Relaxed surfaces of CdGe8S (R3m)

Miller indices refer to the conventional cell with roughly a = 4.0 Å, c = 50.1 Å. A slab's termination, or an adsorbate's site, needn't be the most stable one. Unless it was free, the lattice is the bulk crystal's, which may come from another functional.

A (11-20) slab (6 Cd, 48 Ge and 6 S atoms), relaxed in r2SCAN:
60
Lattice="6.9673 0 0 2.3224 16.6964 0 0 0 24.4365" pbc="T T F"
Ge 2.108 4.241 6.813
Ge 6.818 7.508 6.925
Ge 4.536 10.783 6.916
Ge 2.221 13.957 6.896
S 4.644 1.369 7.037
Ge 4.317 3.452 7.601
Cd 9.09 16.479 7.551
Ge 2.002 6.584 7.665
Ge 6.675 9.862 7.698
Ge 4.379 13.141 7.691
Cd 3.549 0.107 9.067
Ge 1.28 3.534 9.097
Ge 3.607 10.057 9.146
S 1.231 1.245 9.173
Ge 5.913 4.322 9.233
Ge 5.907 6.777 9.165
Ge 3.579 7.601 9.2
Ge 8.248 10.879 9.232
Ge 8.287 13.325 9.161
Ge 5.971 14.212 9.178
Cd 0.104 0.077 11.238
S 4.719 1.248 11.164
Ge 4.713 3.524 11.248
Ge 2.381 4.309 11.163
Ge 2.386 6.767 11.219
Ge 7.035 7.598 11.201
Ge 4.736 10.893 11.173
Ge 4.754 13.362 11.206
Ge 2.426 14.18 11.196
Ge 7.052 10.06 11.25
Cd 3.588 0.077 13.199
Ge 1.23 3.524 13.189
Ge 5.869 6.767 13.218
Ge 3.552 7.598 13.235
Ge 3.568 10.06 13.186
Ge 8.238 13.362 13.231
Ge 5.91 14.18 13.241
S 1.236 1.248 13.273
Ge 5.865 4.309 13.273
Ge 8.219 10.893 13.264
Ge 2.429 4.322 15.203
Ge 7.063 7.601 15.237
Ge 4.764 10.879 15.205
S 4.715 1.245 15.263
Ge 4.764 3.534 15.34
Ge 2.424 6.777 15.271
Ge 7.091 10.057 15.291
Ge 4.803 13.325 15.275
Ge 2.488 14.212 15.259
Cd 0.066 0.107 15.369
Ge 3.192 9.862 16.739
Ge 7.863 13.141 16.746
Ge 0.834 3.452 16.836
Ge 5.486 6.584 16.771
Cd 5.606 16.479 16.886
S 1.16 1.369 17.4
Ge 3.335 7.508 17.511
Ge 8.02 10.783 17.521
Ge 5.705 13.957 17.541
Ge 5.592 4.241 17.623

A (0001) slab (1 Cd, 8 Ge and 1 S atoms), relaxed in r2SCAN with the first 3 atoms held:
10
Lattice="4.0226 0 0 -2.0113 3.4837 0 0 0 28.6174" pbc="T T F"
S 0 2.322 11.803
Ge 0 2.322 14.081
Ge 0 0 14.874
Ge 0 0 7.379
Ge 2.011 1.161 8.065
Cd 2.011 1.161 10.666
Ge 0 0 17.349
Ge 2.011 1.161 18.165
Ge 2.011 1.161 20.659
Ge 0 2.322 21.425

A (10-11) slab (6 Cd, 48 Ge and 6 S atoms), relaxed in r2SCAN with the first 24 atoms held:
60
Lattice="8.0452 0 0 -2.0113 16.7367 0 0 0 24.6352" pbc="T T F"
Ge 0 13.426 10.495
Ge 4.023 13.426 10.495
Ge 0 10.973 10.665
Ge 4.023 10.973 10.665
Ge 0 3.645 11.175
Ge 4.023 3.645 11.175
S 0 1.372 11.333
S 4.023 1.372 11.333
Ge 2.011 10.243 11.88
Ge 6.034 10.243 11.88
Ge 2.011 7.789 12.051
Ge 6.034 7.789 12.051
Cd 2.011 0.25 12.575
Cd 6.034 0.25 12.575
Ge 0 14.41 12.754
Ge 4.023 14.41 12.754
Ge 0 7.053 13.266
Ge 4.023 7.053 13.266
Ge 0 4.597 13.437
Ge 4.023 4.597 13.437
Ge 2.011 13.668 13.97
Ge 6.034 13.668 13.97
Ge 2.011 11.215 14.141
Ge 6.034 11.215 14.141
Ge 2.086 11.814 7.376
Ge 6.582 3.176 7.558
S 6.002 0.932 7.677
S 1.929 0.958 7.807
Ge 0.022 7.598 8.099
Ge 6.245 11.376 8.192
Cd 5.93 16.179 8.204
Ge 0.921 2.825 8.348
Ge 0.334 10.173 8.317
Ge 3.992 10.301 8.289
Ge 4.076 7.935 9.02
Cd 2.058 16.58 8.967
Ge 6.042 13.735 9.108
Ge 2.01 13.885 9.125
Ge 1.886 6.93 9.681
Ge 6.208 6.856 9.706
Ge 6.05 4.302 9.844
Ge 2.041 4.404 9.905
Ge 6.013 3.94 14.753
Ge 2.026 3.962 14.766
S 6.006 1.518 14.949
S 1.983 1.533 14.959
Ge -0.007 10.713 15.415
Ge 4.018 10.86 15.488
Ge -0.005 8.118 15.627
Ge 4.016 8.366 15.582
Cd -0.012 0.092 15.782
Cd 3.973 0.102 15.774
Ge 2.111 6.999 16.231
Ge 5.924 6.997 16.23
Ge 2.058 14.275 16.36
Ge 5.755 14.267 16.399
Ge -0.12 13.116 16.546
Ge 2.707 4.801 17.012
Ge 5.342 4.8 17
Ge 3.906 12.779 17.364

A (01-15) slab (4 Cd, 32 Ge and 4 S atoms), relaxed in r2SCAN with the first 20 atoms held:
40
Lattice="4.0226 0 0 2.0113 17.6771 0 0 0 25.1471" pbc="T T F"
Ge 2.011 1.425 10.521
Ge 4.023 4.897 10.499
Ge 2.011 8.38 10.48
Ge 2.011 15.622 10.54
S 4.023 12.34 10.628
Ge 4.023 0.271 11.349
Ge 2.011 3.748 11.328
Ge 4.023 7.22 11.306
Cd 2.011 10.82 11.329
Ge 4.023 14.492 11.376
Ge 4.023 0.281 13.811
Ge 2.011 3.753 13.789
Ge 4.023 7.236 13.771
Ge 4.023 14.478 13.83
S 2.011 11.195 13.918
Ge 4.023 2.604 14.619
Ge 2.011 6.076 14.597
Cd 4.023 9.676 14.619
Ge 4.023 16.803 14.639
Ge 2.011 13.347 14.667
Ge 2.011 5.922 6.784
Ge 4.023 16.656 6.889
S 2.011 13.542 7.193
Ge 4.023 2.612 7.801
Ge 4.023 9.562 7.84
Ge 2.011 8.13 7.948
Ge 2.011 1.206 8.008
Ge 4.023 5.027 7.993
Cd 4.023 12.242 7.998
Ge 2.011 15.677 8.031
Ge 4.023 2.309 17.133
Ge 2.011 6.046 17.108
S 4.023 10.064 17.248
Ge 2.011 13.161 17.156
Ge 4.023 16.919 17.168
Ge 4.023 4.71 17.378
Ge 2.011 15.56 17.412
Cd 2.011 8.583 17.513
Ge 2.011 1.441 18.344
Ge 4.023 12.244 18.37

A (10-14) slab (8 Cd, 64 Ge and 8 S atoms), relaxed in r2SCAN with the first 32 atoms held:
80
Lattice="8.0452 0 0 0 17.3304 0 0 0 27.1934" pbc="T T F"
S 2.011 0.858 11.157
S 6.034 0.858 11.157
Ge 0 13.433 11.274
Ge 4.023 13.433 11.274
Ge 2.011 6.812 11.911
Ge 6.034 6.812 11.911
Ge 0 11.064 11.934
Ge 4.023 11.064 11.934
Cd 0 0.008 12.599
Cd 4.023 0.008 12.599
Ge 2.011 4.44 12.571
Ge 6.034 4.44 12.571
Ge 2.011 10.592 13.27
Ge 6.034 10.592 13.27
Ge 0 14.85 13.291
Ge 4.023 14.85 13.291
Ge 0 3.987 13.902
Ge 4.023 3.987 13.902
Ge 2.011 8.223 13.929
Ge 6.034 8.223 13.929
S 0 1.792 14.513
S 4.023 1.792 14.513
Ge 2.011 14.367 14.631
Ge 6.034 14.367 14.631
Ge 0 7.745 15.267
Ge 4.023 7.745 15.267
Ge 2.011 11.998 15.29
Ge 6.034 11.998 15.29
Ge 0 5.374 15.927
Ge 4.023 5.374 15.927
Cd 2.011 0.942 15.955
Cd 6.034 0.942 15.955
Ge 7.531 2.052 7.006
Ge 2.015 7.06 7.204
Ge 6.058 7.076 7.171
S 0.01 17.207 7.628
Ge 5.073 1.946 7.813
S 4.144 17.288 7.798
Ge 0 6.069 8.391
Ge 4.055 6.14 8.439
Ge 6.01 9.421 8.485
Ge 2.05 9.462 8.482
Ge 1.279 11.819 8.476
Ge 6.801 11.762 8.463
Ge 8.001 3.578 9.048
Cd 6.185 16.223 8.99
Cd 1.971 16.503 9.077
Ge 4.006 3.708 9.152
Ge 6.051 13.742 9.866
Ge 1.995 13.868 9.853
Ge 4.031 9.608 9.955
Ge 0.012 9.651 9.97
Ge 1.97 3.088 10.453
Ge 6.067 3.106 10.526
Ge 0 7.189 10.572
Ge 4.022 7.246 10.617
Ge 8.032 11.518 16.544
Ge 4.013 11.437 16.559
Ge 6.125 15.693 16.696
Ge 2.039 15.713 16.769
Ge 0.039 9.175 17.218
Ge 6.065 5.175 17.317
Ge 4.05 9.107 17.282
Ge 1.981 5.214 17.394
S 1.947 2.878 17.975
S 6.087 2.965 17.954
Ge 4.062 14.98 18.064
Ge 0.027 15.134 18.161
Ge 2.019 8.964 18.655
Ge 6.049 9.223 18.736
Ge 7.989 12.652 18.731
Cd 3.987 1.667 18.762
Ge 4.266 12.567 18.757
Ge 7.04 6.993 18.897
Cd 8.025 1.478 18.957
Ge 2.077 11.506 19.244
Ge 5.197 16.748 19.282
Ge 1.451 6.589 19.591
Ge 6.162 11.508 20.094
Ge 7.507 16.554 20.179

A (01-12) slab (6 Cd, 48 Ge and 6 S atoms), relaxed in r2SCAN with the first 24 atoms held:
60
Lattice="8.0452 0 0 0 16.8571 0 0 0 24.3709" pbc="T T F"
Ge 0 12.851 10.28
Ge 4.023 12.851 10.28
Ge 2.011 7.014 10.64
Ge 6.034 7.014 10.64
Ge 2.011 9.45 10.979
Ge 6.034 9.45 10.979
Ge 0 3.605 11.339
Ge 4.023 3.605 11.339
Ge 0 6.043 11.678
Ge 4.023 6.043 11.678
S 2.011 0.402 12.066
S 6.034 0.402 12.066
Ge 2.011 2.659 12.38
Ge 6.034 2.659 12.38
Ge 0 13.347 12.694
Ge 4.023 13.347 12.694
Cd 0 15.906 13.05
Cd 4.023 15.906 13.05
Ge 2.011 9.935 13.392
Ge 6.034 9.935 13.392
Ge 2.011 12.371 13.73
Ge 6.034 12.371 13.73
Ge 0 6.534 14.091
Ge 4.023 6.534 14.091
Ge 2.011 4.096 7.375
Ge 4.701 10.143 7.417
Ge 7.366 10.143 7.417
Ge 4.06 7.854 7.789
Ge 8.008 7.854 7.789
Ge 2.011 6.508 8.208
Ge 6.034 6.464 8.188
Ge 6.034 4.061 8.289
S 0.024 0.959 8.4
S 3.999 0.959 8.4
Ge 0.178 3.181 8.853
Ge 3.845 3.181 8.853
Cd 2.011 16.712 9.495
Cd 6.034 16.768 9.494
Ge 2.011 14.104 9.743
Ge 6.034 14.13 9.741
Ge 4.042 10.366 9.861
Ge 8.025 10.366 9.861
Ge 0.017 9.009 14.49
Ge 4.006 9.009 14.49
Ge 6.034 5.339 14.663
Ge 6.034 2.938 14.862
Ge 2.011 2.983 14.862
Ge 2.011 5.412 14.917
S 4.083 16.786 15.546
S 7.985 16.786 15.546
Cd 6.034 15.259 16.147
Cd 2.011 15.487 16.079
Ge 0.002 2.273 16.201
Ge 4.021 2.273 16.201
Ge 6.034 12.666 16.203
Ge 2.011 12.945 16.178
Ge 0.122 11.446 16.562
Ge 3.901 11.446 16.562
Ge 0.681 9.129 16.946
Ge 3.341 9.129 16.946

A (01-18) slab (4 Cd, 32 Ge and 4 S atoms), relaxed in r2SCAN with the first 14 atoms held:
40
Lattice="4.0226 0 0 0 19.1068 0 0 0 26.3434" pbc="T T F"
Ge 2.011 1.53 11.293
Ge 2.011 15.948 11.342
Ge 0 0.25 11.91
Ge 0 4.954 11.869
Ge 2.011 3.679 12.489
Ge 2.011 8.388 12.451
Ge 0 7.103 13.065
S 0 12.263 13.278
Cd 2.011 10.645 13.707
Ge 2.011 15.512 13.757
Ge 0 18.943 14.337
Ge 0 14.254 14.386
Ge 2.011 3.261 14.914
Ge 2.011 17.663 14.954
S 0 15.909 6.863
Ge 2.011 19.012 7.201
Cd 2.011 15.066 7.957
Ge 0 17.906 8.186
Ge 2.011 6.574 8.366
Ge 2.011 1.822 8.788
Ge 0 3.211 8.793
Ge 0 5.529 9.417
Ge 2.011 8.518 9.907
Ge 0 9.891 9.917
S 2.011 13.915 10.168
Ge 0 17.213 10.6
Cd 0 12.345 10.705
Ge 0 6.717 15.508
Ge 0 1.975 15.589
Ge 2.011 5.438 16.083
Cd 0 9.131 16.37
S 2.011 10.662 16.355
Ge 0 13.702 16.81
Ge 0 16.038 17.423
Ge 2.011 17.432 17.473
Ge 2.011 12.584 17.846
Ge 0 1.532 18.04
Ge 2.011 4.354 18.27
Ge 2.011 0.319 18.961
Ge 0 3.631 19.469

A (10-17) slab (8 Cd, 64 Ge and 8 S atoms), relaxed in r2SCAN with the first 28 atoms held:
80
Lattice="8.0452 0 0 -2.0113 18.5699 0 0 0 26.9088" pbc="T T F"
Ge 2.011 9.625 11.549
Ge 6.034 9.625 11.549
Ge 0 17.78 11.453
Ge 4.023 17.78 11.453
S 2.011 3.633 11.883
S 6.034 3.633 11.883
Ge 2.011 13.588 12.202
Ge 6.034 13.588 12.202
Ge 2.011 7.411 12.626
Ge 6.034 7.411 12.626
Ge 2.011 17.547 12.858
Ge 6.034 17.547 12.858
Ge 2.011 11.377 13.279
Ge 6.034 11.377 13.279
Cd 0 3.057 13.454
Cd 4.023 3.057 13.454
Ge 2.011 15.336 13.934
Ge 6.034 15.336 13.934
Ge 0 7.206 14.018
Ge 4.023 7.206 14.018
Ge 0 0.735 14.585
Ge 4.023 0.735 14.585
Ge 0 11.15 14.681
Ge 4.023 11.15 14.681
S 0 5.158 15.015
S 4.023 5.158 15.015
Ge 0 15.113 15.334
Ge 4.023 15.113 15.334
Ge 0.57 4.003 7.473
Ge 6.027 13.085 7.458
Cd -1.958 18.097 7.723
Ge 2.022 15.739 8.187
Ge 3.04 4.078 8.331
Ge 3.401 8.168 8.273
Ge 2.062 13.251 8.48
Ge 6.039 15.601 8.461
S 0.003 1.969 8.614
S 3.921 2.112 8.661
Ge 0.99 8 8.986
Ge -0.111 12.246 8.968
Ge 4.19 12.177 9.018
Ge 0.085 5.729 9.352
Ge 4.02 6.029 9.458
Ge 0.07 15.964 9.77
Ge 3.969 15.969 9.769
Ge 3.995 9.872 10.065
Ge -0.007 9.98 10.09
Cd 1.963 1.503 10.295
Cd 5.982 1.563 10.264
Ge 6.094 5.694 10.809
Ge 2.028 5.683 10.909
Ge 0.001 13.818 10.888
Ge 4.024 13.818 10.882
Ge 4.02 8.912 15.741
Ge 0.053 8.961 15.848
Ge 2.023 0.561 15.95
Ge 6.01 0.475 15.983
Ge -0.01 12.864 16.42
Ge 3.956 12.963 16.434
Cd 1.925 4.723 16.656
Cd 6.115 4.697 16.661
Ge -0.002 16.919 17.027
Ge 4.095 16.852 17.109
Ge 6.015 8.728 17.182
Ge 2.103 8.783 17.277
Ge 6.235 2.214 17.714
Ge 1.918 2.27 17.715
Ge 1.975 12.66 17.891
Ge 6.012 12.905 17.861
Ge 2.001 16.171 18.205
S 1.88 6.741 18.299
S 6.168 6.759 18.306
Ge 5.009 10.701 18.397
Ge 6.061 17.237 18.595
Ge 4.09 2.889 18.653
Cd 4.02 5.567 18.899
Ge -1.067 14.978 19.017
Ge 2.607 10.491 19.1
Ge 0.073 1.457 19.28
Ge 1.355 14.397 19.715
